Relaxed surfaces of O21Al4Be15 (P31m)

Miller indices refer to the conventional cell with roughly a = 4.8 Å, c = 15.5 Å. A slab's termination, or an adsorbate's site, needn't be the most stable one. Unless it was free, the lattice is the bulk crystal's, which may come from another functional.

A (10-10) slab (12 Al, 45 Be and 63 O atoms), relaxed in r2SCAN:
120
Lattice="4.798 0 0 0 15.8904 0 0 0 25.0881" pbc="T T F"
O 1.341 11.898 6.31
O 1.576 2.697 6.401
Al 0.307 1.741 6.922
Al 0.184 10.874 6.924
O 4.793 0.048 7.103
Be 1.444 4.032 7.125
O 0.05 4.741 7.121
O 0.107 9.158 7.136
Be 1.775 13.097 7.129
O 3.178 13.762 7.114
O 1.544 6.898 7.166
Be 0.184 6.215 7.34
Be 1.463 8.394 7.399
Be 3.368 15.266 7.367
O 4.151 2.484 8.17
O 4.069 11.526 8.235
Be 3.971 4.108 8.285
Be 4.013 13.157 8.333
O 2.392 4.613 8.356
Be 2.413 6.286 8.381
O 3.995 6.852 8.428
Be 3.927 8.497 8.39
O 0.818 13.679 8.386
Be 0.904 15.315 8.376
O 2.417 8.947 8.479
O 2.402 15.827 8.453
Al 4.734 1.806 9.663
Al 4.747 10.828 9.685
O 4.78 0.011 9.797
O 1.528 2.474 9.769
Be 1.578 4.111 9.759
O 4.777 4.636 9.785
Be 4.784 6.268 9.829
O 1.58 6.806 9.833
Be 1.643 8.441 9.792
O 4.795 9.042 9.813
O 1.539 11.507 9.768
Be 1.611 13.152 9.766
O 3.208 13.676 9.803
Be 3.152 15.313 9.776
O 3.919 2.475 11.02
O 3.935 11.501 11.045
Al 2.341 1.804 11.136
Al 2.354 10.827 11.139
O 0.8 13.666 11.149
O 2.374 0.008 11.177
Be 3.982 4.096 11.152
O 2.373 4.623 11.155
Be 2.381 6.257 11.171
O 3.97 6.802 11.162
Be 4.031 8.445 11.231
O 2.389 9.034 11.185
Be 3.999 13.131 11.168
Be 0.735 15.312 11.225
O 1.63 2.48 12.544
Be 1.555 4.102 12.544
O 4.766 4.618 12.544
Be 4.777 6.272 12.544
O 1.599 6.79 12.544
Be 1.517 8.428 12.544
O 4.796 8.866 12.544
O 1.636 11.511 12.544
Be 1.573 13.141 12.544
O 3.18 13.658 12.544
Be 3.253 15.305 12.544
O 4.773 15.74 12.544
O 2.374 0.008 13.911
Be 3.982 4.096 13.936
O 2.373 4.623 13.933
Be 2.381 6.257 13.917
O 3.97 6.802 13.926
Be 4.031 8.445 13.857
O 2.389 9.034 13.903
Al 2.354 10.827 13.949
Be 3.999 13.131 13.92
O 0.8 13.666 13.94
Be 0.735 15.312 13.863
Al 2.341 1.804 13.952
O 3.935 11.501 14.043
O 3.919 2.475 14.069
O 4.78 0.011 15.291
O 1.528 2.474 15.319
Be 1.578 4.111 15.329
O 4.777 4.636 15.303
Be 4.784 6.268 15.259
O 1.58 6.806 15.255
Be 1.643 8.441 15.296
O 4.795 9.042 15.275
O 1.539 11.507 15.32
Be 1.611 13.152 15.322
O 3.208 13.676 15.285
Be 3.152 15.313 15.312
Al 4.734 1.806 15.425
Al 4.747 10.828 15.403
O 2.417 8.947 16.61
O 2.402 15.827 16.635
O 2.392 4.613 16.732
Be 2.413 6.286 16.707
O 3.995 6.852 16.66
Be 3.927 8.497 16.698
O 0.818 13.679 16.702
Be 0.904 15.315 16.712
Be 3.971 4.108 16.803
Be 4.013 13.157 16.755
O 4.151 2.484 16.918
O 4.069 11.526 16.853
Be 0.184 6.215 17.748
Be 1.463 8.394 17.689
Be 3.368 15.266 17.721
O 1.544 6.898 17.922
O 4.793 0.048 17.985
Be 1.444 4.032 17.963
O 0.05 4.741 17.967
O 0.107 9.158 17.953
Be 1.775 13.097 17.959
O 3.178 13.762 17.974
Al 0.307 1.741 18.166
Al 0.184 10.874 18.164
O 1.576 2.697 18.687
O 1.341 11.898 18.778

A (11-20) slab (20 Al, 75 Be and 105 O atoms), relaxed in r2SCAN with the first 80 atoms held:
200
Lattice="8.3104 0 0 0 15.8904 0 0 0 25.9151" pbc="T T F"
O 2.77 0.03 10.951
O 5.54 0.03 10.951
Al 2.77 1.828 10.951
Al 5.54 1.828 10.951
O 0 4.662 10.951
O 2.77 4.653 10.951
O 5.54 4.653 10.951
Be 0 6.304 10.951
Be 2.77 6.282 10.951
Be 5.54 6.282 10.951
O 0 8.876 10.951
O 2.77 9.047 10.951
O 5.54 9.047 10.951
Al 2.77 10.84 10.951
Al 5.54 10.84 10.951
O 0 15.76 10.951
O 4.155 13.688 11.737
Be 1.32 15.325 11.714
Be 6.99 15.325 11.714
O 1.397 13.688 11.758
O 6.913 13.688 11.758
Be 4.155 15.325 11.826
O 2.727 2.503 12.526
O 5.583 2.503 12.526
Be 0 4.126 12.533
O 2.753 6.819 12.541
O 5.558 6.819 12.541
Be 0 8.448 12.479
O 2.726 11.524 12.525
O 5.584 11.524 12.525
Be 0 13.153 12.53
O 0 2.503 12.601
Be 2.785 4.126 12.559
Be 5.525 4.126 12.559
O 0 6.819 12.571
Be 2.832 8.448 12.587
Be 5.478 8.448 12.587
O 0 11.524 12.601
Be 2.788 13.153 12.561
Be 5.522 13.153 12.561
O 1.385 0.03 13.35
O 6.925 0.03 13.35
Al 1.385 1.828 13.35
Al 6.925 1.828 13.35
O 1.385 4.653 13.35
O 4.155 4.662 13.35
O 6.925 4.653 13.35
Be 1.385 6.282 13.35
Be 4.155 6.304 13.35
Be 6.925 6.282 13.35
O 4.155 8.876 13.35
O 1.385 9.047 13.35
O 6.925 9.047 13.35
Al 1.385 10.84 13.35
Al 6.925 10.84 13.35
O 4.155 15.76 13.35
O 0 13.688 14.136
Be 2.835 15.325 14.113
Be 5.476 15.325 14.113
O 2.758 13.688 14.157
O 5.552 13.688 14.157
Be 0 15.325 14.225
O 1.428 2.503 14.925
O 6.882 2.503 14.925
Be 4.155 4.126 14.932
O 1.403 6.819 14.94
O 6.908 6.819 14.94
Be 4.155 8.448 14.878
O 1.429 11.524 14.924
O 6.882 11.524 14.924
Be 4.155 13.153 14.929
O 4.155 2.503 15
Be 1.37 4.126 14.958
Be 6.94 4.126 14.958
O 4.155 6.819 14.97
Be 1.323 8.448 14.986
Be 6.988 8.448 14.986
O 4.155 11.524 15
Be 1.367 13.153 14.96
Be 6.943 13.153 14.96
O 1.495 13.529 7.086
O 5.466 10.399 7.456
O 2.85 2.493 7.646
O 5.459 2.479 7.633
O 8.261 11.529 7.638
O 8.303 2.547 7.677
O 2.958 11.463 7.711
Be 2.648 13.065 7.847
Be 0.305 13.156 7.828
O 0.008 6.845 7.935
O 2.762 6.849 7.919
O 5.527 7.065 7.92
Be 4.153 1.631 7.959
Be 8.292 4.052 8.044
Be 5.505 8.672 7.977
Be 2.817 3.972 8.073
Be 5.502 3.957 8.066
Be 0.027 8.317 8.138
Be 2.737 8.322 8.126
Be 4.155 10.653 8.22
Al 1.432 10.917 8.334
Al 1.423 1.772 8.382
Al 6.881 1.751 8.373
O 1.381 9.092 8.447
Al 6.865 10.823 8.354
O 1.395 4.63 8.517
O 6.889 4.666 8.492
Be 1.393 6.289 8.512
Be 4.189 6.392 8.494
Be 6.872 6.391 8.5
O 6.936 0.059 8.629
O 4.155 0.21 8.587
O 4.17 4.664 8.558
O 1.388 0.092 8.685
O 3.997 9.031 8.691
O 7.058 9.025 8.677
Be 5.522 15.349 9.185
Be 2.799 15.402 9.201
O 2.832 13.733 9.343
O 8.306 13.678 9.323
O 5.528 13.78 9.419
Be 0.005 15.394 9.379
O 6.771 11.529 9.946
O 1.489 2.536 10.001
O 6.812 2.539 9.983
O 1.474 11.512 10
O 4.162 11.409 10.069
Be 1.37 13.179 10.143
Be 6.875 13.206 10.069
Be 4.21 13.287 10.085
O 4.154 2.55 10.199
Be 1.374 4.095 10.21
Be 6.927 4.109 10.199
Be 4.158 4.159 10.219
O 1.407 6.822 10.201
O 4.154 6.831 10.228
O 6.907 6.802 10.204
Be 4.149 8.435 10.196
Be 6.989 8.432 10.232
Be 1.339 8.427 10.324
O 0 4.67 15.629
Be 0.001 6.241 15.631
O 5.547 4.643 15.725
O 2.763 4.653 15.729
Be 2.763 6.283 15.672
Be 5.544 6.266 15.662
O 8.306 8.892 15.72
O 2.76 9.045 15.687
O 5.55 9.027 15.676
Al 5.537 10.797 15.725
O 5.544 0.043 15.767
O 2.818 0.062 15.768
Al 2.764 1.84 15.771
Al 5.544 1.837 15.765
Al 2.757 10.824 15.763
O 0.003 15.8 15.789
O 1.466 13.701 16.459
O 4.155 13.667 16.508
O 6.886 13.655 16.524
Be 1.308 15.234 16.538
Be 7.001 15.295 16.489
Be 4.148 15.286 16.599
O 0.003 6.848 17.345
O 5.567 6.815 17.273
O 2.726 6.862 17.299
Be -0.001 8.537 17.284
O 5.536 11.466 17.343
Be 5.372 13.073 17.326
O 2.657 2.522 17.407
O 5.663 2.513 17.405
Be 2.777 4.182 17.422
Be 5.531 4.183 17.421
Be 5.452 8.457 17.403
O 2.608 11.494 17.353
Be 2.625 13.123 17.399
Be 2.824 8.565 17.455
Be 1.372 6.202 17.761
Be 4.142 6.24 17.767
Be 6.942 6.192 17.754
O 4.153 4.743 17.996
O 4.173 8.921 18.041
O 6.902 9.02 18.045
O 1.32 9.191 18.043
Be 7.365 13.171 17.962
Be 0.009 4.121 18.087
O 6.91 4.728 18.147
O 6.833 15.873 18.138
Al 1.489 1.633 18.233
Al 6.868 1.657 18.205
O 1.408 4.74 18.15
Al 1.294 10.906 18.217
O 4.217 15.581 18.228
O 1.564 15.856 18.172
Al 6.633 10.655 18.336
O 0.022 2.498 18.545
O 8.045 11.699 18.469
Be 5.595 14.996 18.613
O 6.046 13.533 18.746
Be 2.819 14.955 18.669
O 2.592 13.523 18.878

A (2-1-11) slab (20 Al, 75 Be and 105 O atoms), relaxed in r2SCAN with the first 72 atoms held:
200
Lattice="8.3104 0 0 4.1552 16.0705 0 0 0 25.7807" pbc="T T F"
Be 2.77 5.495 10.712
Be 5.54 5.495 10.712
Be 8.31 5.518 10.715
O 4.155 10.79 10.753
Be 4.155 12.412 10.926
Be 6.943 12.407 10.957
Be 9.678 12.407 10.957
O 8.31 8.06 11.099
O 2.77 8.229 11.124
O 5.54 8.229 11.124
Al 2.77 10.002 11.392
Al 5.54 10.002 11.392
O 2.727 1.524 11.704
O 5.583 1.524 11.704
O 8.31 1.513 11.778
Be 2.785 3.123 11.98
Be 5.525 3.123 11.98
Be 8.31 3.127 11.954
O 8.31 14.868 12.127
O 5.54 15.026 12.15
O 11.081 15.026 12.15
Al 1.385 0.733 12.419
Al 6.925 0.733 12.419
O 2.753 5.789 12.363
O 5.558 5.789 12.363
O 8.31 5.785 12.393
Be 8.31 7.41 12.545
O 4.155 12.702 12.594
O 6.913 12.698 12.615
O 9.708 12.698 12.615
Be 2.832 7.393 12.652
Be 5.478 7.393 12.652
O 1.385 3.527 12.841
O 4.155 3.535 12.842
O 6.925 3.527 12.841
Be 6.99 14.323 12.815
Be 9.631 14.323 12.815
Be 4.155 14.306 12.926
Be 1.385 5.137 13.084
Be 6.925 5.137 13.084
Be 4.155 5.159 13.087
O 2.726 10.443 13.051
O 5.584 10.443 13.051
O 8.31 10.432 13.125
Be 5.522 12.049 13.329
Be 11.098 12.049 13.329
Be 8.31 12.054 13.298
O 4.155 7.702 13.471
O 6.925 7.871 13.496
O 9.696 7.871 13.496
Al 6.925 9.644 13.764
Al 9.696 9.644 13.764
O 1.428 1.166 14.076
O 6.882 1.166 14.076
O 4.155 1.155 14.15
Be 4.155 2.769 14.326
Be 1.37 2.765 14.352
Be 6.94 2.765 14.352
O 4.155 14.509 14.499
O 6.925 14.668 14.523
O 9.696 14.668 14.523
O 6.908 5.431 14.735
O 9.713 5.431 14.735
Al 2.77 0.375 14.791
Al 5.54 0.375 14.791
O 4.155 5.427 14.765
Be 4.155 7.051 14.917
Be 6.988 7.035 15.024
Be 9.633 7.035 15.024
O 5.552 12.34 14.987
O 8.31 12.343 14.966
O 11.068 12.34 14.987
O 2.831 2.521 6.567
Al 1.667 1.432 7.1
O 8.344 2.058 7.106
O 4.208 13.331 7.32
Be 4.189 14.833 7.3
Be 2.803 3.706 7.423
O 5.551 15.78 7.405
Be 8.301 3.494 7.547
O 8.359 15.408 7.5
Be 5.531 12.581 7.639
O 11.23 15.66 7.594
Be 5.551 4.682 7.686
Be 11.17 12.614 7.657
O 5.572 6.301 7.799
O 2.727 6.52 7.803
O 8.347 6.569 7.848
O 5.576 11.066 7.784
O 11.076 11.106 7.841
O 6.911 13.362 7.833
O 9.748 13.359 7.817
Be 9.81 14.971 7.942
Be 6.955 14.931 7.999
O 1.369 4.205 8.106
O 6.976 4.243 8.11
O 4.131 4.286 8.154
Be 5.533 7.86 8.191
Be 2.81 7.986 8.198
Be 8.346 8.019 8.223
O 8.312 11.095 8.208
Be 8.327 12.75 8.229
Be 9.694 5.855 8.322
Be 7.095 5.883 8.436
Be 4.007 5.925 8.453
Al 8.054 0.716 8.622
O 6.905 8.565 8.718
O 4.204 8.352 8.78
O 9.731 8.636 8.75
Al 6.796 10.492 8.798
Al 9.826 10.529 8.823
O 1.422 1.784 9.138
O 4.131 1.858 9.386
O 6.902 1.856 9.35
Be 1.376 3.4 9.605
Be 4.155 3.428 9.634
Be 6.929 3.385 9.659
O 6.92 15.34 9.804
O 4.168 15.429 9.871
O 9.71 15.357 9.854
Al 2.737 1.014 10.004
Al 5.529 1.033 10
O 4.148 6.138 10.104
O 6.915 6.149 10.06
O 9.715 6.14 10.061
Be 4.16 7.764 10.263
Be 6.977 7.78 10.341
Be 9.652 7.757 10.338
O 8.314 13.007 10.289
O 5.542 13.063 10.429
O 11.083 13.068 10.426
Be 5.476 14.627 10.369
Be 11.145 14.634 10.378
O 2.761 3.859 10.46
O 5.54 3.881 10.461
O 8.317 3.865 10.461
O 6.831 10.75 10.546
Be 8.328 14.6 10.506
O 9.787 10.77 10.569
Be 5.476 14.001 15.11
Be 8.311 13.996 15.149
Be 11.144 14.001 15.11
O 2.769 3.174 15.173
O 5.541 3.175 15.173
O 8.31 3.222 15.166
Be 4.155 11.558 15.315
Be 2.771 4.78 15.361
Be 5.539 4.78 15.362
Be 8.311 4.824 15.361
O 6.809 10.072 15.504
O 9.811 10.072 15.504
Be 6.915 11.637 15.578
Be 9.706 11.637 15.578
O 2.737 7.531 15.736
O 5.573 7.531 15.736
O 8.31 7.397 15.751
O 4.155 10.138 15.936
O 8.31 0.906 16.549
Al 2.733 9.166 16.462
Al 5.577 9.166 16.462
O 2.671 0.732 16.561
O 5.64 0.732 16.561
Be 8.31 2.5 16.708
Be 2.773 2.417 16.781
Be 5.537 2.417 16.781
O 8.31 14.196 16.789
O 5.603 14.283 16.81
O 11.018 14.283 16.81
O 2.773 5.188 17.125
O 5.538 5.188 17.125
O 8.31 5.196 17.146
Be 6.968 13.61 17.133
Be 9.653 13.61 17.133
Al 1.269 0.002 17.276
Al 7.041 0.001 17.276
Be 2.84 6.84 17.339
Be 5.47 6.84 17.339
Be 8.31 6.93 17.255
O 1.392 2.944 17.44
O 4.155 2.92 17.422
O 6.918 2.944 17.44
Be 4.155 4.421 17.43
O 6.917 12.066 17.393
O 9.704 12.066 17.393
Be 1.382 4.447 17.451
Be 6.928 4.447 17.451
Be 4.155 13.899 17.67
O 4.155 7.531 17.796
Be 8.311 11.341 17.774
Be 5.494 11.436 17.944
Be 11.126 11.436 17.944
O 6.893 7.472 17.968
O 9.727 7.472 17.968
O 4.155 12.279 17.989
O 2.615 9.922 18.13
O 5.695 9.922 18.13
O 4.155 15.364 18.44
O 8.31 10.023 18.51
Al 6.94 8.928 18.927
Al 9.681 8.928 18.927

A (2-1-11) slab (20 Al, 75 Be and 105 O atoms), relaxed in r2SCAN with the first 72 atoms held:
200
Lattice="8.3104 0 0 4.1552 16.0705 0 0 0 25.7807" pbc="T T F"
Be 2.77 5.495 10.712
Be 5.54 5.495 10.712
Be 8.31 5.518 10.715
O 4.155 10.79 10.753
Be 4.155 12.412 10.926
Be 6.943 12.407 10.957
Be 9.678 12.407 10.957
O 8.31 8.06 11.099
O 2.77 8.229 11.124
O 5.54 8.229 11.124
Al 2.77 10.002 11.392
Al 5.54 10.002 11.392
O 2.727 1.524 11.704
O 5.583 1.524 11.704
O 8.31 1.513 11.778
Be 2.785 3.123 11.98
Be 5.525 3.123 11.98
Be 8.31 3.127 11.954
O 8.31 14.868 12.127
O 5.54 15.026 12.15
O 11.081 15.026 12.15
Al 1.385 0.733 12.419
Al 6.925 0.733 12.419
O 2.753 5.789 12.363
O 5.558 5.789 12.363
O 8.31 5.785 12.393
Be 8.31 7.41 12.545
O 4.155 12.702 12.594
O 6.913 12.698 12.615
O 9.708 12.698 12.615
Be 2.832 7.393 12.652
Be 5.478 7.393 12.652
O 1.385 3.527 12.841
O 4.155 3.535 12.842
O 6.925 3.527 12.841
Be 6.99 14.323 12.815
Be 9.631 14.323 12.815
Be 4.155 14.306 12.926
Be 1.385 5.137 13.084
Be 6.925 5.137 13.084
Be 4.155 5.159 13.087
O 2.726 10.443 13.051
O 5.584 10.443 13.051
O 8.31 10.432 13.125
Be 5.522 12.049 13.329
Be 11.098 12.049 13.329
Be 8.31 12.054 13.298
O 4.155 7.702 13.471
O 6.925 7.871 13.496
O 9.696 7.871 13.496
Al 6.925 9.644 13.764
Al 9.696 9.644 13.764
O 1.428 1.166 14.076
O 6.882 1.166 14.076
O 4.155 1.155 14.15
Be 4.155 2.769 14.326
Be 1.37 2.765 14.352
Be 6.94 2.765 14.352
O 4.155 14.509 14.499
O 6.925 14.668 14.523
O 9.696 14.668 14.523
O 6.908 5.431 14.735
O 9.713 5.431 14.735
Al 2.77 0.375 14.791
Al 5.54 0.375 14.791
O 4.155 5.427 14.765
Be 4.155 7.051 14.917
Be 6.988 7.035 15.024
Be 9.633 7.035 15.024
O 5.552 12.34 14.987
O 8.31 12.343 14.966
O 11.068 12.34 14.987
O 2.828 2.526 6.564
Al 1.672 1.431 7.103
O 8.346 2.056 7.109
O 4.209 13.329 7.304
Be 4.191 14.832 7.292
Be 2.803 3.708 7.423
O 5.546 15.78 7.404
Be 8.302 3.493 7.548
O 8.353 15.446 7.503
Be 5.534 12.584 7.616
Be 11.17 12.608 7.631
O 11.228 15.655 7.588
Be 5.551 4.68 7.687
O 5.573 6.3 7.8
O 2.728 6.52 7.804
O 8.347 6.569 7.848
O 5.585 11.07 7.775
O 11.078 11.097 7.822
O 6.92 13.362 7.77
O 9.751 13.355 7.751
Be 9.8 14.966 7.904
Be 6.961 14.932 7.99
O 1.369 4.205 8.108
O 6.977 4.241 8.11
Be 8.334 12.726 8.063
O 4.131 4.286 8.155
Be 5.534 7.859 8.191
Be 2.81 7.986 8.197
Be 8.347 8.018 8.222
O 8.317 11.089 8.171
Be 9.694 5.855 8.323
Be 7.096 5.881 8.437
Be 4.007 5.924 8.454
Al 8.053 0.715 8.615
O 6.907 8.567 8.716
O 9.731 8.637 8.749
O 4.205 8.352 8.779
Al 6.803 10.497 8.795
Al 9.829 10.533 8.816
O 1.426 1.782 9.138
O 6.901 1.852 9.35
O 4.132 1.856 9.39
Be 1.378 3.398 9.606
Be 4.156 3.426 9.635
Be 6.928 3.382 9.66
O 6.917 15.332 9.797
O 4.165 15.426 9.865
O 9.708 15.35 9.853
Al 2.739 1.006 10.003
Al 5.529 1.025 9.999
O 4.148 6.139 10.104
O 6.915 6.15 10.06
O 9.715 6.141 10.062
Be 4.161 7.764 10.262
Be 6.978 7.781 10.34
Be 9.652 7.758 10.337
O 8.313 13.002 10.326
O 5.54 13.061 10.424
O 11.084 13.066 10.424
Be 5.476 14.623 10.364
Be 11.14 14.631 10.373
O 2.761 3.859 10.461
O 5.541 3.881 10.462
O 8.317 3.864 10.461
O 6.832 10.746 10.542
Be 8.329 14.585 10.506
O 9.789 10.766 10.562
Be 5.477 14.002 15.109
Be 8.311 13.997 15.148
Be 11.144 14.002 15.109
O 2.769 3.174 15.174
O 5.541 3.174 15.174
O 8.31 3.222 15.167
Be 4.155 11.56 15.313
Be 2.771 4.779 15.361
Be 5.54 4.779 15.362
Be 8.311 4.823 15.361
O 6.811 10.073 15.503
O 9.809 10.073 15.503
Be 6.915 11.639 15.575
Be 9.706 11.639 15.575
O 2.737 7.532 15.739
O 5.573 7.532 15.739
O 8.31 7.397 15.753
O 4.155 10.139 15.932
O 8.311 0.905 16.549
Al 2.732 9.17 16.455
Al 5.578 9.169 16.455
O 2.671 0.731 16.561
O 5.639 0.732 16.561
Be 8.31 2.499 16.707
Be 2.774 2.416 16.781
Be 5.537 2.416 16.781
O 8.311 14.196 16.789
O 5.603 14.283 16.81
O 11.018 14.283 16.81
O 2.773 5.186 17.124
O 5.538 5.186 17.124
O 8.311 5.194 17.146
Be 6.968 13.611 17.134
Be 9.653 13.611 17.134
Al 1.269 0.001 17.276
Al 7.041 0.001 17.276
Be 2.841 6.838 17.343
Be 5.47 6.838 17.343
Be 8.311 6.925 17.256
O 1.392 2.942 17.441
O 4.155 2.92 17.423
O 6.918 2.942 17.441
Be 4.155 4.42 17.429
O 6.918 12.066 17.397
O 9.704 12.066 17.397
Be 1.383 4.445 17.451
Be 6.928 4.445 17.451
Be 4.155 13.9 17.67
O 4.155 7.521 17.805
Be 8.311 11.34 17.777
Be 5.495 11.437 17.943
Be 11.126 11.437 17.943
O 6.895 7.466 17.973
O 9.726 7.466 17.973
O 4.155 12.278 17.989
O 2.617 9.921 18.124
O 5.694 9.921 18.124
O 4.155 15.364 18.44
O 8.31 10.02 18.516
Al 6.936 8.926 18.921
Al 9.685 8.926 18.921

A (11-22) slab (20 Al, 75 Be and 105 O atoms), relaxed in r2SCAN with the first 80 atoms held:
200
Lattice="8.3104 0 0 0 16.599 0 0 0 26.3633" pbc="T T F"
Al 2.77 3.137 11.034
Al 5.54 3.137 11.034
O 0 8.383 11.141
O 2.753 8.374 11.112
O 5.558 8.374 11.112
O 1.385 10.741 11.244
O 6.925 10.741 11.244
O 4.155 10.577 11.293
O 0 1.262 11.6
O 2.77 1.416 11.553
O 5.54 1.416 11.553
Be 1.367 15.137 11.598
Be 4.155 15.128 11.568
Be 6.943 15.137 11.598
Be 0 5.794 11.884
Be 2.785 5.802 11.909
Be 5.525 5.802 11.909
Be 1.385 8.094 12.043
Be 4.155 8.116 12.036
Be 6.925 8.094 12.043
O 1.429 13.567 12.035
O 6.882 13.567 12.035
O 4.155 13.589 12.107
O 2.727 4.239 12.346
O 5.583 4.239 12.346
O 0 4.26 12.417
Be 1.32 1.066 12.455
Be 6.99 1.066 12.455
O 1.385 6.535 12.513
O 4.155 6.543 12.511
O 6.925 6.535 12.513
Be 4.155 1.098 12.563
Be 4.155 10.61 12.879
Be 1.323 10.641 12.982
Be 6.988 10.641 12.982
Al 2.77 13.151 13.022
Al 5.54 13.151 13.022
O 1.397 16.111 12.971
O 4.155 16.105 12.951
O 6.913 16.111 12.971
Al 1.385 3.83 13.33
Al 6.925 3.83 13.33
O 1.403 9.068 13.409
O 4.155 9.077 13.438
O 6.908 9.068 13.409
O 2.77 11.434 13.54
O 5.54 11.434 13.54
O 0 11.271 13.59
O 1.385 2.109 13.85
O 6.925 2.109 13.85
O 4.155 1.956 13.896
Be 0 15.822 13.865
Be 2.788 15.831 13.894
Be 5.522 15.831 13.894
Be 1.37 6.495 14.205
Be 4.155 6.488 14.18
Be 6.94 6.495 14.205
Be 0 8.809 14.333
Be 2.77 8.787 14.339
Be 5.54 8.787 14.339
O 2.726 14.26 14.331
O 5.584 14.26 14.331
O 0 14.282 14.404
O 1.428 4.932 14.642
O 6.882 4.932 14.642
O 4.155 4.954 14.714
Be 2.835 1.759 14.752
Be 5.476 1.759 14.752
O 0 7.237 14.808
O 2.77 7.229 14.81
O 5.54 7.229 14.81
Be 0 1.792 14.859
O 0 0.199 15.247
Be 0 11.303 15.175
O 2.758 0.206 15.267
O 5.552 0.206 15.267
Be 2.832 11.334 15.279
Be 5.478 11.334 15.279
Al 1.385 13.845 15.318
Al 6.925 13.845 15.318
O 4.155 11.991 7.065
O 0 0.134 7.217
O 2.828 2.099 7.519
O 5.482 2.099 7.519
O 0 3.088 7.734
Al 2.77 11.582 7.939
Al 5.54 11.582 7.939
Be 4.155 1.663 8.013
Be 1.128 16.345 8.054
Be 7.182 16.345 8.054
O 2.696 9.857 8.156
O 5.615 9.857 8.156
Al 1.414 2.393 8.348
Al 6.896 2.393 8.348
Be 4.155 9.088 8.262
Be 1.316 9.132 8.535
Be 6.995 9.132 8.535
O 1.438 14.851 8.516
O 6.872 14.851 8.516
O 4.155 7.767 8.944
O 0 9.927 8.923
O 4.155 14.369 8.874
O 1.378 7.699 8.953
O 6.932 7.699 8.953
Be 0 14.531 9.24
Be 2.776 14.956 9.236
Be 5.534 14.956 9.236
O 4.155 0.67 9.368
O 1.381 0.76 9.353
O 6.93 0.76 9.353
O 2.752 12.328 9.516
O 5.558 12.328 9.516
Be 4.155 13.057 9.567
Be 0 7.372 9.7
Be 2.762 7.411 9.672
Be 5.548 7.411 9.672
O 0 12.845 9.717
O 1.571 3.529 9.833
O 6.74 3.529 9.833
Be 1.368 5.016 9.846
Be 6.942 5.016 9.846
Be 4.155 5.128 9.891
O 4.155 3.629 10.136
Be 2.804 0.493 10.163
Be 5.507 0.493 10.163
O 0 5.771 10.209
O 2.766 5.841 10.206
O 5.544 5.841 10.206
Be 0 0.473 10.258
Be 0 9.895 10.591
Al 1.4 12.471 10.654
Al 6.91 12.471 10.654
O 0 15.392 10.701
O 2.758 15.469 10.741
O 5.553 15.469 10.741
Be 2.783 9.93 11.012
Be 5.527 9.93 11.012
O 2.749 9.764 15.625
O 5.561 9.764 15.625
O 0 9.743 15.69
O 1.373 12.113 15.741
O 6.937 12.113 15.741
Al 2.729 4.676 15.765
Al 5.582 4.676 15.765
O 4.155 11.967 15.786
Be 4.155 16.235 15.961
O 0 2.686 16.171
O 2.79 2.893 16.19
O 5.52 2.893 16.19
Be 1.338 16.48 16.288
Be 6.972 16.48 16.288
Be 0 7.217 16.458
Be 2.872 7.281 16.455
Be 5.438 7.281 16.455
Be 4.155 9.514 16.548
Be 1.402 9.459 16.573
Be 6.909 9.459 16.573
O 1.438 14.941 16.666
O 6.872 14.941 16.666
Be 1.35 2.277 16.819
Be 6.96 2.277 16.819
Be 4.155 2.366 16.948
O 4.155 8.002 16.936
O 4.155 15.065 16.923
O 1.419 7.894 16.957
O 6.892 7.894 16.957
O 2.691 5.736 17.127
O 5.619 5.736 17.127
Be 4.155 12.196 17.392
O 1.573 0.96 17.456
O 6.738 0.96 17.456
O 0 5.918 17.561
Be 1.389 12.058 17.589
Be 6.921 12.058 17.589
O 1.504 10.4 17.859
O 6.807 10.4 17.859
O 4.155 10.494 17.937
O 2.757 12.831 17.95
O 5.554 12.831 17.95
Al 2.678 14.601 17.9
Al 5.632 14.601 17.9
O 4.155 1.299 17.994
Al 1.508 6.52 18.226
Al 6.802 6.52 18.226
O 0 12.225 18.259
Be 2.771 0.524 18.39
Be 5.539 0.524 18.39
Be 2.795 10.24 18.672
Be 5.515 10.24 18.672
Be 0 10.59 18.682
O 2.662 15.816 19.089
O 5.648 15.816 19.089
O 1.657 7.173 19.754
O 6.653 7.173 19.754
O 0 9.415 19.806
Be 1.361 8.634 19.97
Be 6.95 8.634 19.97
O 2.755 9.519 20.031
O 5.556 9.519 20.031
Be 4.155 9.202 20.307
